Relaxed point defects in ZnMoO4 (P-1)

Each is one defect in a periodic cell, named by the atoms that it adds and removes. Nearby atoms may have rearranged, and its site needn't be the most stable one. Unless it was free, the lattice is the bulk crystal's, which may come from another functional.

Nb in place of one Mo atom (Mo11NbO48Zn12, atomic moments summing to 0.9 μB), loosely relaxed in r2SCAN:
72
Lattice="-5.1471 -8.2396 -0.0003 -4.1528 1.6767 -9.1001 8.7619 -8.0463 -0.0199" pbc="T T T"
O -7.046 -7.48 -8.556
O 0.137 -10.228 -8.505
O -0.009 -7.361 -8.464
O 0.023 -4.246 -8.396
O -1.719 -1.997 -8.443
O -6.948 -4.485 -8.336
Zn -4.872 -4.183 -8.274
Zn 2.053 -4.057 -8.307
O -1.115 -12.64 -7.807
O -2.839 -4.497 -7.834
Mo 0.417 -11.7 -7.642
Mo -1.368 -3.487 -7.639
O -4.969 -5.762 -6.988
O -3.245 -10.821 -6.871
Mo 0.388 -6.753 -6.9
Nb -6.588 -6.748 -6.924
O 1.874 -5.745 -6.946
O -5.056 -2.675 -6.869
O -3.024 -7.982 -6.503
O 3.866 -7.881 -6.522
Zn -3.102 -6.042 -6.505
Zn 3.804 -5.94 -6.48
O 0.639 -13.907 -6.214
O -1.05 -5.85 -6.23
O 0.748 -11.261 -5.943
O -6.22 -8.226 -5.892
O 0.712 -8.112 -5.877
O -1.062 -3.149 -5.899
Mo -3.009 -9.55 -5.694
Mo 3.928 -9.448 -5.713
O -1.459 -9.734 -4.913
O -3.28 -1.562 -4.918
Zn 0.553 -9.759 -4.676
O -3.199 -5.1 -4.699
O 3.701 -4.984 -4.674
Zn -1.254 -1.572 -4.702
Zn 0.693 -12.998 -4.441
O -4.281 -9.602 -4.406
O 2.661 -9.506 -4.419
Zn -1.106 -4.828 -4.445
O 2.728 -13.086 -4.263
O 0.899 -4.895 -4.184
Mo -4.492 -5.166 -3.433
Mo 2.443 -5.057 -3.39
O -1.256 -6.484 -3.252
O 0.552 -11.465 -3.207
O 5.671 -6.378 -3.221
O -1.305 -3.327 -3.168
O 0.513 -8.759 -2.907
O -1.307 -0.591 -2.9
Zn -4.367 -8.663 -2.615
Zn 2.602 -8.564 -2.626
O -4.432 -6.724 -2.601
O 2.504 -6.63 -2.584
O 4.45 -11.915 -2.296
O -2.408 -8.856 -2.177
O 4.551 -8.778 -2.166
Mo -0.919 -7.852 -2.241
Mo 6.027 -7.755 -2.226
O 2.67 -3.769 -2.227
Mo 0.89 -11.112 -1.48
Mo -0.944 -2.996 -1.452
O 2.362 -10.077 -1.308
O 0.526 -1.963 -1.336
Zn -2.581 -10.546 -0.836
Zn 4.375 -10.459 -0.843
O 1.254 -12.605 -0.682
O -0.512 -10.393 -0.722
O 6.424 -10.302 -0.71
O -0.504 -7.27 -0.675
O 6.442 -7.182 -0.653
O -0.584 -4.495 -0.645

Nb in place of one Mo atom (Mo11NbO48Zn12, charge +2, atomic moments summing to 0.8 μB), loosely relaxed in r2SCAN:
72
Lattice="-5.1471 -8.2396 -0.0003 -4.1528 1.6767 -9.1001 8.7619 -8.0463 -0.0199" pbc="T T T"
O -0.119 -7.306 -8.589
O -0.036 -10.135 -8.467
O -7.077 -7.258 -8.474
O -0.072 -4.164 -8.511
O -6.993 -4.268 -8.391
O -1.856 -1.957 -8.439
Zn -4.915 -4.188 -8.333
Zn 2.004 -4.087 -8.231
O -1.076 -12.702 -7.853
O -2.905 -4.533 -7.84
Mo 0.351 -11.62 -7.679
Mo -1.461 -3.468 -7.684
Mo 0.326 -6.731 -7.021
O 1.81 -5.723 -7.034
Mo -6.586 -6.822 -6.876
O -5.117 -5.798 -6.938
O -5.012 -2.736 -6.882
O -3.25 -10.858 -6.829
O -3.081 -7.996 -6.589
O 3.894 -7.932 -6.627
Zn -3.159 -6.073 -6.564
Zn 3.794 -6.022 -6.616
O -1.054 -5.838 -6.241
O 0.767 -14.007 -6.138
O -6.222 -8.257 -5.984
O 0.717 -8.099 -6.04
O -1.091 -3.176 -5.951
O 0.688 -11.242 -5.921
Mo 3.943 -9.477 -5.768
Mo -3.035 -9.531 -5.718
O -1.485 -9.653 -4.922
O 3.594 -5.098 -4.884
O -3.281 -1.559 -4.93
Zn 0.518 -9.6 -4.824
O -3.266 -5.195 -4.71
Zn -1.257 -1.611 -4.724
Zn 0.935 -12.738 -4.64
O 2.625 -9.543 -4.512
Zn -1.297 -4.827 -4.504
O -4.314 -9.562 -4.431
O 2.715 -13.014 -4.003
O -1.036 -6.468 -3.345
Mo -4.44 -5.19 -3.328
O -1.184 -3.326 -3.264
O 5.367 -6.364 -3.096
Nb 3.585 -5.31 -3.102
O 0.092 -11.928 -3.017
O -1.334 -0.465 -2.997
O 0.476 -8.949 -2.914
O 1.691 -4.135 -2.92
Zn -4.348 -8.656 -2.65
Zn 2.574 -8.71 -2.687
O 2.655 -6.799 -2.645
O -4.376 -6.736 -2.498
Mo -0.867 -7.857 -2.294
O 4.684 -11.971 -2.216
O 4.57 -8.911 -2.199
O -2.373 -8.815 -2.182
Mo 5.978 -7.828 -2.213
O 2.663 -3.716 -2.075
O 2.317 -10.296 -1.5
Mo -0.892 -2.997 -1.512
Mo 0.783 -11.237 -1.448
O 0.55 -1.916 -1.346
Zn 4.375 -10.493 -0.842
O 6.473 -10.257 -0.827
Zn -2.647 -10.35 -0.659
O -0.479 -7.297 -0.714
O 6.398 -7.282 -0.652
O -0.574 -4.474 -0.681
O 1.222 -12.649 -0.569
O -0.55 -10.473 -0.622

Nb in place of one Mo atom (Mo11NbO48Zn12, charge -1), loosely relaxed in r2SCAN:
72
Lattice="-5.1471 -8.2396 -0.0003 -4.1528 1.6767 -9.1001 8.7619 -8.0463 -0.0199" pbc="T T T"
O 0.216 -10.189 -8.543
O -7.002 -7.435 -8.521
O -0.057 -7.32 -8.467
O 0.012 -4.147 -8.384
O -1.804 -1.979 -8.435
O -6.843 -4.662 -8.251
Zn -4.905 -4.208 -8.278
Zn 2.077 -4.097 -8.264
O -1.168 -12.746 -7.816
O -2.855 -4.517 -7.83
Nb 0.441 -11.749 -7.631
Mo -1.412 -3.46 -7.63
Mo -6.575 -6.749 -6.997
O -4.975 -5.9 -6.987
Mo 0.342 -6.777 -6.882
O 1.819 -5.783 -6.918
O -3.228 -10.856 -6.782
O -4.98 -2.738 -6.784
O 3.797 -7.921 -6.592
O -2.943 -8.006 -6.537
Zn -3.093 -6.064 -6.499
Zn 3.806 -5.978 -6.53
O 0.715 -14.075 -6.214
O -1.055 -5.811 -6.22
O -6.221 -8.136 -5.998
O 0.647 -8.148 -5.862
O -1.108 -3.094 -5.892
O 0.724 -11.357 -5.792
Mo -2.996 -9.543 -5.664
Mo 3.939 -9.439 -5.705
O -3.26 -1.434 -4.901
O -1.49 -9.729 -4.809
Zn -1.243 -1.462 -4.757
Zn 0.558 -9.805 -4.684
O -3.205 -5.1 -4.711
O 3.706 -5.051 -4.698
Zn 0.697 -12.974 -4.48
O -4.317 -9.519 -4.418
O 2.678 -9.497 -4.411
Zn -1.11 -4.799 -4.444
O 2.727 -13.14 -4.246
O 0.903 -4.862 -4.185
Mo -4.487 -5.157 -3.431
Mo 2.452 -5.071 -3.408
O -1.241 -6.52 -3.323
O 5.636 -6.39 -3.24
O 0.547 -11.54 -3.091
O -1.311 -3.35 -3.13
O 0.508 -8.8 -2.918
O -1.294 -0.556 -2.932
Zn -4.371 -8.626 -2.597
Zn 2.582 -8.579 -2.609
O 2.46 -6.642 -2.595
O -4.379 -6.687 -2.545
O 4.438 -11.858 -2.357
Mo -0.911 -7.863 -2.272
Mo 5.998 -7.767 -2.251
O -2.406 -8.855 -2.16
O 4.522 -8.785 -2.178
O 2.702 -3.791 -2.241
Mo 0.885 -11.124 -1.399
Mo -0.949 -2.944 -1.439
O 2.345 -10.063 -1.276
O 0.554 -1.941 -1.338
Zn -2.575 -10.538 -0.838
Zn 4.363 -10.473 -0.791
O 6.429 -10.173 -0.76
O -0.536 -10.398 -0.663
O -0.453 -7.238 -0.737
O 6.378 -7.178 -0.68
O 1.277 -12.588 -0.566
O -0.638 -4.412 -0.568

V in place of one Mo atom (Mo11O48VZn12, charge +1), loosely relaxed in r2SCAN:
72
Lattice="-5.1471 -8.2396 -0.0003 -4.1528 1.6767 -9.1001 8.7619 -8.0463 -0.0199" pbc="T T T"
O 0.369 -10.317 -8.557
O -7.257 -7.454 -8.463
O -0.087 -4.199 -8.459
O -1.897 -2.024 -8.471
O -0.014 -7.476 -8.41
Zn -4.815 -4.059 -8.348
Zn 1.972 -4.074 -8.319
O -6.778 -4.681 -8.087
O -1.057 -12.619 -7.822
O -2.958 -4.583 -7.75
Mo -1.481 -3.503 -7.672
Mo 0.479 -11.747 -7.616
V -6.819 -6.478 -7.228
O 1.837 -5.745 -6.988
O -3.232 -10.891 -6.863
Mo 0.399 -6.822 -6.867
O -5.008 -2.704 -6.844
O -5.049 -6.173 -6.675
O -2.879 -8.064 -6.608
O 3.715 -7.901 -6.582
Zn -3.034 -6.135 -6.485
Zn 3.741 -5.953 -6.463
O 0.622 -14.073 -6.236
O -5.664 -7.438 -6.204
O -1.013 -5.887 -6.209
O -1.084 -3.132 -5.977
O 0.678 -11.285 -5.925
O 0.728 -8.145 -5.79
Mo -3.019 -9.582 -5.729
Mo 3.958 -9.419 -5.737
O -3.171 -1.34 -5.054
O -1.527 -9.791 -4.849
O -3.187 -5.142 -4.704
O 3.73 -5.005 -4.687
Zn 0.512 -9.786 -4.606
Zn -1.281 -1.754 -4.584
O -4.402 -9.495 -4.532
Zn 0.704 -13.037 -4.416
O 2.736 -9.527 -4.411
Zn -1.099 -4.92 -4.408
O 2.717 -12.971 -4.225
O 0.904 -4.879 -4.179
Mo -4.494 -5.142 -3.439
Mo 2.456 -5.057 -3.396
O 0.524 -11.448 -3.203
O 5.673 -6.378 -3.204
O -1.331 -3.321 -3.236
O -1.242 -6.494 -3.135
O -1.314 -0.591 -2.915
O 0.505 -8.753 -2.848
Zn -4.373 -8.629 -2.688
Zn 2.596 -8.565 -2.628
O -4.477 -6.695 -2.597
O 2.495 -6.626 -2.587
O 4.527 -11.901 -2.302
O 4.539 -8.757 -2.152
Mo 6.027 -7.753 -2.213
O 2.689 -3.78 -2.23
O -2.444 -8.849 -2.139
Mo -0.931 -7.878 -2.144
Mo 0.843 -11.089 -1.47
Mo -0.964 -2.94 -1.512
O 0.527 -1.953 -1.402
O 2.349 -10.101 -1.308
Zn 4.373 -10.455 -0.867
Zn -2.621 -10.535 -0.811
O 6.433 -10.209 -0.767
O 1.172 -12.582 -0.663
O -0.566 -10.336 -0.725
O -0.643 -4.444 -0.706
O 6.448 -7.167 -0.644
O -0.563 -7.316 -0.544

V in place of one Mo atom (Mo11O48VZn12, charge +3), loosely relaxed in r2SCAN:
72
Lattice="-5.1471 -8.2396 -0.0003 -4.1528 1.6767 -9.1001 8.7619 -8.0463 -0.0199" pbc="T T T"
O -1.841 -2.132 -8.717
O 0.274 -10.271 -8.499
O -7.084 -7.551 -8.467
O -0.042 -7.423 -8.376
O -0.045 -4.302 -8.431
Zn 1.987 -4.067 -8.281
Zn -4.752 -4.011 -8.327
O -6.843 -4.679 -8.141
O -1.023 -12.666 -7.736
O -2.935 -4.565 -7.726
Mo -1.438 -3.51 -7.739
Mo 0.453 -11.699 -7.583
O -6.713 -8.095 -7.289
V -6.601 -6.218 -7.1
O 1.847 -5.736 -6.979
O -3.173 -10.854 -6.853
O -5.054 -2.684 -6.853
Mo 0.38 -6.768 -6.84
O -2.976 -8.008 -6.641
O 3.873 -7.874 -6.593
O -5.087 -6.019 -6.492
Zn 3.753 -5.97 -6.483
Zn -3.071 -6.081 -6.431
O -1.047 -5.847 -6.143
O -1.048 -2.985 -6.095
O 0.908 -14.023 -6.032
O 0.688 -11.263 -5.897
O 0.74 -8.097 -5.79
Mo -3.02 -9.519 -5.739
Mo 3.972 -9.409 -5.735
O -3.185 -1.417 -5
O -1.522 -9.656 -4.852
O 3.8 -5.083 -4.723
Zn 0.507 -9.722 -4.606
O -4.421 -9.417 -4.552
O -3.148 -5.141 -4.609
Zn -1.273 -1.767 -4.599
O 2.732 -9.456 -4.426
Zn 0.744 -12.991 -4.298
Zn -1.093 -4.991 -4.323
O 0.914 -4.991 -4.268
O 2.748 -12.869 -4.048
Mo 2.472 -5.122 -3.486
Mo -4.449 -5.119 -3.324
O -1.254 -3.327 -3.26
O 0.511 -11.396 -3.188
O 5.705 -6.373 -3.143
O -1.211 -6.498 -2.977
O -1.295 -0.618 -2.915
O 0.524 -8.736 -2.793
Zn -4.387 -8.609 -2.676
Zn 2.628 -8.566 -2.607
O 2.522 -6.629 -2.579
O -4.477 -6.689 -2.511
O 2.702 -3.76 -2.427
O 4.649 -11.915 -2.177
Mo 6.06 -7.755 -2.168
O -2.466 -8.849 -2.097
O 4.557 -8.742 -2.101
Mo -0.918 -7.91 -2.034
Mo -0.95 -2.931 -1.515
Mo 0.85 -11.061 -1.449
O 0.552 -1.943 -1.375
O 2.376 -10.11 -1.301
Zn -2.587 -10.651 -1.018
Zn 4.386 -10.419 -0.807
O -0.575 -10.273 -0.753
O 6.458 -10.188 -0.77
O -0.65 -4.44 -0.72
O 1.131 -12.557 -0.638
O 6.519 -7.162 -0.616
O -0.595 -7.37 -0.408

V in place of one Mo atom (Mo11O48VZn12, atomic moments summing to 0.8 μB), loosely relaxed in r2SCAN:
72
Lattice="-5.1471 -8.2396 -0.0003 -4.1528 1.6767 -9.1001 8.7619 -8.0463 -0.0199" pbc="T T T"
O -0.003 -7.327 -8.478
O -6.984 -4.247 -8.485
O -1.787 -2.023 -8.469
O -0.023 -10.122 -8.435
O -6.945 -7.51 -8.388
O -0.024 -4.233 -8.392
Zn -4.95 -4.201 -8.274
Zn 2.044 -4.08 -8.297
O -1.085 -12.666 -7.838
O -2.914 -4.532 -7.795
Mo 0.383 -11.622 -7.68
Mo -1.432 -3.508 -7.644
O -5.151 -5.831 -6.965
O 1.883 -5.743 -6.959
O -3.245 -10.821 -6.881
V -6.58 -6.8 -6.867
Mo 0.388 -6.743 -6.902
O -5.039 -2.699 -6.852
O -3.051 -7.972 -6.514
O 3.854 -7.893 -6.55
Zn -3.202 -6.046 -6.49
Zn 3.867 -5.955 -6.537
O 0.78 -14.001 -6.29
O -1.045 -5.831 -6.238
O 0.746 -11.292 -5.956
O -6.251 -8.159 -5.912
O 0.695 -8.115 -5.882
O -1.096 -3.127 -5.919
Mo -3.018 -9.545 -5.711
Mo 3.93 -9.449 -5.721
O -1.475 -9.724 -4.915
O -3.273 -1.535 -4.92
Zn 0.542 -9.774 -4.68
O -3.205 -5.105 -4.701
O 3.768 -5.002 -4.734
Zn -1.262 -1.559 -4.722
Zn 0.752 -13.001 -4.516
O -4.304 -9.59 -4.43
O 2.656 -9.51 -4.434
Zn -1.084 -4.843 -4.447
O 2.749 -12.999 -4.189
O 0.94 -4.907 -4.233
Mo 2.492 -5.065 -3.451
Mo -4.466 -5.157 -3.397
O 5.708 -6.392 -3.276
O 0.541 -11.483 -3.219
O -1.257 -6.484 -3.225
O -1.253 -3.347 -3.161
O 0.502 -8.757 -2.899
O -1.299 -0.613 -2.907
Zn -4.366 -8.677 -2.615
Zn 2.598 -8.573 -2.636
O -4.437 -6.738 -2.607
O 2.543 -6.634 -2.636
Mo 6.03 -7.757 -2.253
O 2.693 -3.78 -2.284
O 4.535 -11.938 -2.237
O 4.555 -8.782 -2.187
Mo -0.922 -7.858 -2.216
O -2.416 -8.862 -2.132
Mo 0.881 -11.138 -1.495
Mo -0.913 -3.001 -1.442
O 2.358 -10.103 -1.336
O 0.554 -1.944 -1.289
Zn -2.582 -10.549 -0.824
Zn 4.382 -10.438 -0.836
O 1.245 -12.628 -0.691
O -0.529 -10.42 -0.735
O 6.44 -10.333 -0.7
O 6.425 -7.176 -0.678
O -0.51 -7.287 -0.644
O -0.531 -4.492 -0.644

V in place of one Mo atom (Mo11O48VZn12, charge +2, atomic moments summing to 0.8 μB), loosely relaxed in r2SCAN:
72
Lattice="-5.1471 -8.2396 -0.0003 -4.1528 1.6767 -9.1001 8.7619 -8.0463 -0.0199" pbc="T T T"
O -1.866 -2.124 -8.714
O 0.232 -10.253 -8.496
O -0.055 -4.291 -8.459
O -7.034 -7.556 -8.447
O -0.04 -7.422 -8.382
Zn 1.968 -4.066 -8.304
Zn -4.728 -4.004 -8.343
O -6.845 -4.636 -8.147
O -1.026 -12.663 -7.736
O -2.935 -4.567 -7.717
Mo -1.444 -3.505 -7.747
Mo 0.437 -11.677 -7.579
O -6.666 -8.098 -7.288
V -6.593 -6.175 -7.113
O 1.838 -5.726 -6.988
O -3.175 -10.852 -6.866
O -5.061 -2.678 -6.861
Mo 0.378 -6.767 -6.844
O -3.018 -7.998 -6.647
O 3.894 -7.87 -6.596
O -5.101 -5.985 -6.47
Zn 3.732 -5.971 -6.495
Zn -3.067 -6.071 -6.411
O -1.042 -5.856 -6.151
O -1.035 -2.966 -6.119
O 0.922 -14.009 -6.048
O 0.674 -11.237 -5.901
Mo -3.03 -9.516 -5.75
O 0.744 -8.1 -5.795
Mo 3.966 -9.41 -5.736
O -3.195 -1.452 -5.006
O -1.525 -9.638 -4.875
O 3.806 -5.101 -4.739
Zn 0.499 -9.704 -4.586
O -4.414 -9.431 -4.55
O -3.157 -5.146 -4.601
Zn -1.273 -1.791 -4.578
O 2.728 -9.452 -4.425
Zn 0.746 -13.004 -4.27
Zn -1.091 -5.016 -4.31
O 0.924 -5.033 -4.283
O 2.754 -12.849 -4.04
Mo 2.48 -5.143 -3.499
Mo -4.448 -5.117 -3.314
O -1.242 -3.338 -3.255
O 0.494 -11.388 -3.187
O 5.716 -6.381 -3.144
O -1.223 -6.489 -2.951
O -1.302 -0.623 -2.902
O 0.513 -8.723 -2.774
Zn -4.38 -8.61 -2.685
Zn 2.631 -8.571 -2.602
O 2.539 -6.637 -2.576
O -4.486 -6.688 -2.504
O 2.7 -3.778 -2.446
O 4.663 -11.912 -2.168
Mo 6.066 -7.763 -2.163
O -2.454 -8.857 -2.098
O 4.566 -8.75 -2.106
Mo -0.926 -7.908 -2.015
Mo 0.846 -11.063 -1.454
Mo -0.939 -2.93 -1.515
O 0.557 -1.944 -1.366
O 2.37 -10.111 -1.298
Zn -2.589 -10.677 -1.047
Zn 4.389 -10.409 -0.817
O 6.469 -10.205 -0.753
O 1.135 -12.568 -0.658
O -0.579 -10.298 -0.734
O -0.621 -4.441 -0.727
O 6.521 -7.174 -0.606
O -0.621 -7.384 -0.374

V in place of one Mo atom (Mo29O120VZn30, charge -1), relaxed in r2SCAN:
180
Lattice="0.9943 9.9164 -9.0999 11.1073 -1.58 9.0903 11.5635 -6.2728 -9.1299" pbc="T T T"
O 11.75 2.123 -15.669
Zn 11.818 4.09 -15.651
Mo 11.873 0.571 -14.847
O 13.442 0.477 -14.088
O 11.679 4.987 -13.812
O 8.869 5.089 -13.301
Mo 10.424 4.929 -12.524
O 13.613 3.675 -12.299
O 6.685 6.703 -12.294
O 15.414 1.421 -12.069
Zn 17.484 1.553 -11.755
Zn 10.578 1.42 -11.735
O 10.476 3.361 -11.709
O 17.469 3.489 -11.722
O 12.437 -1.904 -11.415
O 12.514 1.231 -11.28
Mo 13.971 2.278 -11.342
Mo 15.774 -1.009 -10.596
Mo 7.029 7.035 -10.568
O 10.319 -0.085 -10.41
O 17.254 0.026 -10.449
Zn 12.322 -0.531 -9.866
O 14.382 -0.26 -9.85
Zn 3.567 7.622 -9.92
O 7.412 2.738 -9.757
O 14.386 2.828 -9.756
O 7.406 5.54 -9.78
O 5.624 7.743 -9.797
O 19.07 -1.718 -8.499
O 12.102 0.978 -8.474
O 19.067 1.095 -8.504
O 3.34 6.238 -8.456
O 10.315 6.333 -8.463
O 3.304 9.052 -8.502
O 12.231 -1.886 -8.441
O 5.129 4.042 -8.421
O 12.091 4.129 -8.439
O 13.849 -4.161 -8.252
Zn 15.82 -3.889 -8.285
Zn 7.184 4.17 -8.304
Zn 14.163 4.256 -8.314
O 11.038 -4.325 -7.791
O 9.211 3.803 -7.836
O 16.194 3.9 -7.842
Mo 3.718 4.75 -7.66
Mo 10.686 4.839 -7.674
V 12.493 -3.33 -7.637
Mo 14.297 -6.579 -6.954
O 15.79 -5.565 -6.952
O 7.01 2.506 -6.962
O 13.977 2.603 -6.969
O 20.924 2.685 -6.961
O 8.85 -2.478 -6.865
O 15.901 -2.402 -6.866
Mo 5.538 1.478 -6.903
Mo 12.502 1.574 -6.91
Mo 19.458 1.666 -6.921
O 7.063 5.64 -6.87
O 14.028 5.731 -6.866
O 9.021 0.364 -6.529
O 15.986 0.457 -6.52
Zn 8.971 2.291 -6.53
Zn 15.939 2.395 -6.53
O 11.059 2.471 -6.252
O 4.101 2.368 -6.231
O 18.018 2.56 -6.246
O 12.855 -5.884 -6.123
O 19.758 -2.876 -5.963
O 4.15 8.189 -6.013
O 12.785 -3.05 -5.92
O 5.873 0.106 -5.895
O 12.832 0.223 -5.88
O 19.783 0.288 -5.914
O 4.05 5.09 -5.932
O 11.028 5.178 -5.947
Mo 9.078 -1.199 -5.706
Mo 16.063 -1.112 -5.708
Mo 7.287 6.921 -5.701
O 10.624 -1.345 -4.918
O 17.605 -1.237 -4.899
O 8.835 6.744 -4.915
Zn 12.657 -1.495 -4.765
O 17.667 -4.805 -4.737
Zn 5.708 -1.531 -4.666
Zn 19.622 -1.344 -4.688
O 1.943 3.153 -4.735
O 8.901 3.244 -4.734
O 15.859 3.344 -4.727
Zn 3.89 6.661 -4.699
Zn 10.854 6.702 -4.68
Zn 12.816 -4.605 -4.54
Zn 19.767 -4.549 -4.491
Zn 4.045 3.417 -4.459
Zn 11.02 3.487 -4.48
Zn 17.973 3.589 -4.477
O 7.801 -1.262 -4.416
O 14.77 -1.198 -4.442
O 21.727 -1.099 -4.444
O 6.012 6.872 -4.416
O 14.844 -4.716 -4.196
O 6.071 3.337 -4.226
O 13.038 3.436 -4.224
Mo 16.402 -4.862 -3.438
Mo 7.626 3.186 -3.449
Mo 14.588 3.271 -3.44
O 19.604 -6.181 -3.259
O 10.848 1.848 -3.269
O 12.645 -3.14 -3.175
O 19.61 -3.019 -3.22
O 3.875 1.777 -3.238
O 17.786 1.952 -3.248
O 3.877 4.942 -3.2
O 10.839 5.013 -3.214
O 12.609 -0.423 -2.951
O 5.653 -0.485 -2.898
O 19.576 -0.305 -2.909
O 10.802 7.739 -2.909
Zn 14.693 -0.25 -2.669
Zn 7.742 -0.319 -2.63
O 7.686 1.619 -2.636
O 14.639 1.694 -2.646
O 9.643 -3.696 -2.26
O 16.628 -3.576 -2.273
Mo 11.186 0.472 -2.265
O 7.837 4.47 -2.283
O 14.801 4.544 -2.261
O 2.743 -0.637 -2.181
O 9.7 -0.54 -2.188
O 16.655 -0.443 -2.188
Mo 4.209 0.402 -2.23
Mo 18.132 0.579 -2.245
O 7.888 7.606 -2.18
Mo 9.365 8.63 -2.226
Mo 12.993 -2.784 -1.467
Mo 19.944 -2.685 -1.488
Mo 11.177 5.347 -1.485
O 7.502 -1.838 -1.316
O 14.465 -1.738 -1.328
O 12.647 6.386 -1.326
Zn 9.535 -2.213 -0.858
Zn 16.489 -2.11 -0.846
Zn 7.702 5.941 -0.835
O 20.332 -6.993 -0.681
O 13.375 -4.265 -0.653
O 20.295 -4.182 -0.7
O 11.584 -2.061 -0.712
O 18.545 -1.955 -0.723
O 11.592 1.053 -0.692
O 4.533 3.768 -0.654
O 11.545 3.852 -0.693
O 9.771 6.061 -0.725
O 4.589 0.971 -0.65
O 16.308 -3.483 0.634
O 9.288 -0.786 0.612
O 16.247 -0.676 0.614
O 18.091 -5.682 0.688
O 9.281 2.342 0.683
Zn 20.221 -5.544 0.812
Zn 11.34 2.476 0.785
O 6.399 2.024 1.268
O 13.364 2.119 1.263
Mo 16.676 -4.978 1.43
Mo 7.863 3.06 1.433
O 11.167 0.811 2.121
Mo 9.687 -0.211 2.186
O 11.23 3.96 2.22
O 6.269 -1.429 2.591
O 13.187 -1.33 2.579
Zn 6.154 0.513 2.593
Zn 13.127 0.609 2.573
O 8.252 0.671 2.868
O 16.989 -4.641 3.166
O 10.029 -1.586 3.19
Mo 13.244 -2.897 3.394
O 14.794 -3.044 4.178
O 11.97 -2.957 4.681
O 10.221 1.652 4.86
Mo 11.773 1.505 5.643
O 11.838 -0.066 6.445
Zn 11.89 -2.001 6.484

Sb in place of one Mo atom (Mo11O48SbZn12, charge -1), loosely relaxed in r2SCAN:
72
Lattice="-5.1471 -8.2396 -0.0003 -4.1528 1.6767 -9.1001 8.7619 -8.0463 -0.0199" pbc="T T T"
O -6.989 -7.43 -8.522
O -0.017 -7.259 -8.501
O -1.792 -1.989 -8.456
O 0.002 -4.181 -8.398
O -0.029 -10.001 -8.346
O -6.905 -4.599 -8.329
Zn -4.942 -4.189 -8.294
Zn 2.099 -4.067 -8.271
O -1.12 -12.731 -7.811
O -2.884 -4.51 -7.827
Sb 0.429 -11.648 -7.658
Mo -1.415 -3.475 -7.65
Mo -6.564 -6.808 -6.969
Mo 0.367 -6.74 -6.904
O -5.029 -5.854 -6.947
O 1.84 -5.731 -6.919
O -5.028 -2.69 -6.864
O -3.272 -10.831 -6.835
O 3.807 -7.888 -6.583
O -3.003 -7.979 -6.537
Zn -3.116 -6.038 -6.503
Zn 3.836 -5.949 -6.521
O 0.749 -14.14 -6.167
O -1.059 -5.829 -6.22
O -6.178 -8.211 -6.01
O 0.688 -8.122 -5.902
O -1.095 -3.118 -5.919
O 0.759 -11.392 -5.806
Mo -3.016 -9.534 -5.7
Mo 3.931 -9.431 -5.738
O -3.261 -1.476 -4.955
O -1.487 -9.731 -4.89
Zn 0.547 -9.778 -4.747
O -3.2 -5.092 -4.698
O 3.714 -5.046 -4.694
Zn -1.246 -1.533 -4.723
Zn 0.725 -12.961 -4.491
O -4.302 -9.553 -4.419
O 2.681 -9.502 -4.434
Zn -1.101 -4.817 -4.445
O 2.747 -13.071 -4.162
O 0.908 -4.896 -4.177
Mo -4.454 -5.164 -3.389
Mo 2.464 -5.079 -3.404
O -1.261 -6.479 -3.246
O 5.659 -6.351 -3.218
O -1.288 -3.29 -3.196
O 0.531 -11.502 -3.127
O 0.505 -8.757 -2.961
O -1.298 -0.552 -2.922
Zn -4.358 -8.657 -2.608
Zn 2.6 -8.585 -2.634
O -4.377 -6.725 -2.563
O 2.498 -6.648 -2.584
O 4.534 -11.922 -2.252
Mo -0.909 -7.862 -2.253
O -2.391 -8.878 -2.181
O 4.555 -8.792 -2.194
Mo 6.01 -7.743 -2.241
O 2.702 -3.789 -2.244
Mo -0.936 -2.971 -1.473
Mo 0.889 -11.123 -1.433
O 2.363 -10.076 -1.319
O 0.548 -1.949 -1.328
Zn -2.566 -10.538 -0.84
Zn 4.369 -10.485 -0.764
O -0.518 -10.382 -0.685
O 6.442 -10.271 -0.728
O -0.466 -7.292 -0.689
O 6.394 -7.19 -0.656
O -0.597 -4.476 -0.679
O 1.263 -12.607 -0.623
